Relaxed structures from a DFT study of Mo(CH2CHCH2)Cp adsorbed on Mo(110)

They can include metastable forms and reference structures, such as a clean host or a free molecule. Learned potentials proposed many of the starting structures, and made any amorphous part.

A slab (C8H10Mo65), relaxed in rev-vdW-DF2 with the first 32 atoms held:
83
Lattice="10.9074 0 0 -3.6358 10.2836 0 0 0 25" pbc="T T F"
Mo 0 0 6
Mo 2.727 0 6
Mo 5.454 0 6
Mo 8.181 0 6
Mo -0.909 2.571 6
Mo 1.818 2.571 6
Mo 4.545 2.571 6
Mo 7.272 2.571 6
Mo -1.818 5.142 6
Mo 0.909 5.142 6
Mo 3.636 5.142 6
Mo 6.363 5.142 6
Mo -2.727 7.713 6
Mo 0 7.713 6
Mo 2.727 7.713 6
Mo 5.454 7.713 6
Mo 0.909 1.285 8.226
Mo 3.636 1.285 8.226
Mo 6.363 1.285 8.226
Mo 9.089 1.285 8.226
Mo 0 3.856 8.226
Mo 2.727 3.856 8.226
Mo 5.454 3.856 8.226
Mo 8.181 3.856 8.226
Mo -0.909 6.427 8.226
Mo 1.818 6.427 8.226
Mo 4.545 6.427 8.226
Mo 7.272 6.427 8.226
Mo -1.818 8.998 8.226
Mo 0.909 8.998 8.226
Mo 3.636 8.998 8.226
Mo 6.363 8.998 8.226
Mo 9.083 5.145 10.447
Mo 6.374 5.167 10.434
Mo -0.93 10.263 10.442
Mo 5.446 0.004 10.46
Mo 8.177 0.003 10.463
Mo 1.822 2.546 10.468
Mo -0.901 2.565 10.465
Mo 4.537 2.578 10.478
Mo 7.263 2.578 10.459
Mo 0.933 5.129 10.479
Mo 3.658 5.15 10.462
Mo 0.001 7.714 10.456
Mo 2.728 7.713 10.463
Mo 5.457 7.715 10.478
Mo 8.174 7.717 10.471
Mo 7.272 10.272 10.472
Mo 3.633 1.187 12.626
Mo 9.085 1.298 12.571
Mo -0.053 3.887 12.595
Mo 5.522 3.904 12.633
Mo 8.206 3.874 12.593
Mo -0.921 6.432 12.601
Mo 1.776 6.415 12.633
Mo 4.565 6.416 12.617
Mo 7.273 6.429 12.598
Mo 0.911 8.948 12.6
Mo -1.822 9.009 12.602
Mo 3.618 8.995 12.577
Mo 6.352 9.024 12.617
Mo 0.957 1.298 12.657
Mo 6.349 1.295 12.704
Mo 2.751 3.845 12.806
C 1.191 3.217 14.425
Mo 4.483 2.597 14.587
C 2.567 5.337 14.575
H 7.11 0.803 14.698
H 0.275 3.829 14.715
H 1.616 5.905 14.803
H 1.074 2.197 14.865
C 2.459 3.878 14.918
H 3.424 5.818 15.072
C 6.308 1.351 15.263
H 7.274 3.35 15.642
H 1.17 10.005 15.66
C 5.159 0.729 15.865
C 6.466 2.654 15.854
H 2.815 3.565 15.92
C 4.597 1.658 16.779
C 5.401 2.842 16.773
H 3.7 1.498 17.374
H 5.221 3.739 17.362

A slab (C8H10Mo65), relaxed in rev-vdW-DF2 with the first 32 atoms held:
83
Lattice="10.9074 0 0 -3.6358 10.2836 0 0 0 25" pbc="T T F"
Mo 0 0 6
Mo 2.727 0 6
Mo 5.454 0 6
Mo 8.181 0 6
Mo -0.909 2.571 6
Mo 1.818 2.571 6
Mo 4.545 2.571 6
Mo 7.272 2.571 6
Mo -1.818 5.142 6
Mo 0.909 5.142 6
Mo 3.636 5.142 6
Mo 6.363 5.142 6
Mo -2.727 7.713 6
Mo 0 7.713 6
Mo 2.727 7.713 6
Mo 5.454 7.713 6
Mo 0.909 1.285 8.226
Mo 3.636 1.285 8.226
Mo 6.363 1.285 8.226
Mo 9.089 1.285 8.226
Mo 0 3.856 8.226
Mo 2.727 3.856 8.226
Mo 5.454 3.856 8.226
Mo 8.181 3.856 8.226
Mo -0.909 6.427 8.226
Mo 1.818 6.427 8.226
Mo 4.545 6.427 8.226
Mo 7.272 6.427 8.226
Mo -1.818 8.998 8.226
Mo 0.909 8.998 8.226
Mo 3.636 8.998 8.226
Mo 6.363 8.998 8.226
Mo 3.624 5.118 10.44
Mo -0.005 7.711 10.442
Mo 0.017 0.003 10.465
Mo 2.739 0.007 10.453
Mo 5.461 -0.001 10.451
Mo -0.905 2.571 10.478
Mo 1.829 2.574 10.453
Mo 4.551 2.568 10.456
Mo 7.266 2.574 10.451
Mo 0.905 5.138 10.464
Mo 6.366 5.141 10.468
Mo 9.083 5.142 10.461
Mo 2.723 7.697 10.452
Mo 5.445 7.72 10.473
Mo 8.159 7.719 10.483
Mo 4.565 10.279 10.486
Mo 0.908 1.275 12.62
Mo 3.628 1.271 12.604
Mo 6.345 1.314 12.614
Mo 9.042 1.332 12.617
Mo 2.736 3.823 12.567
Mo 5.464 3.836 12.609
Mo -0.001 3.867 12.605
Mo 8.185 3.878 12.607
Mo -0.873 6.384 12.599
Mo 1.821 6.446 12.611
Mo 4.557 6.388 12.608
Mo -1.718 8.914 12.625
Mo 0.883 9.009 12.606
Mo 7.252 6.429 12.669
Mo 3.551 9.048 12.678
Mo 6.375 9.011 12.795
C 10.383 0.465 14.371
C 7.869 8.511 14.518
H 0.465 0.969 14.655
Mo 4.798 7.904 14.655
H -2.035 9.057 14.658
H 9.571 1.087 14.83
C 6.713 9.344 14.905
H 1.967 6.353 14.98
H 7.928 7.551 15.057
C 2.811 6.83 15.501
H 2.1 8.945 15.748
H 4.188 5.098 15.859
H 6.275 9.197 15.912
C 3.944 6.143 16.027
C 2.846 8.183 15.955
C 4.667 7.062 16.84
C 3.989 8.321 16.798
H 4.28 9.228 17.323
H 5.581 6.84 17.387
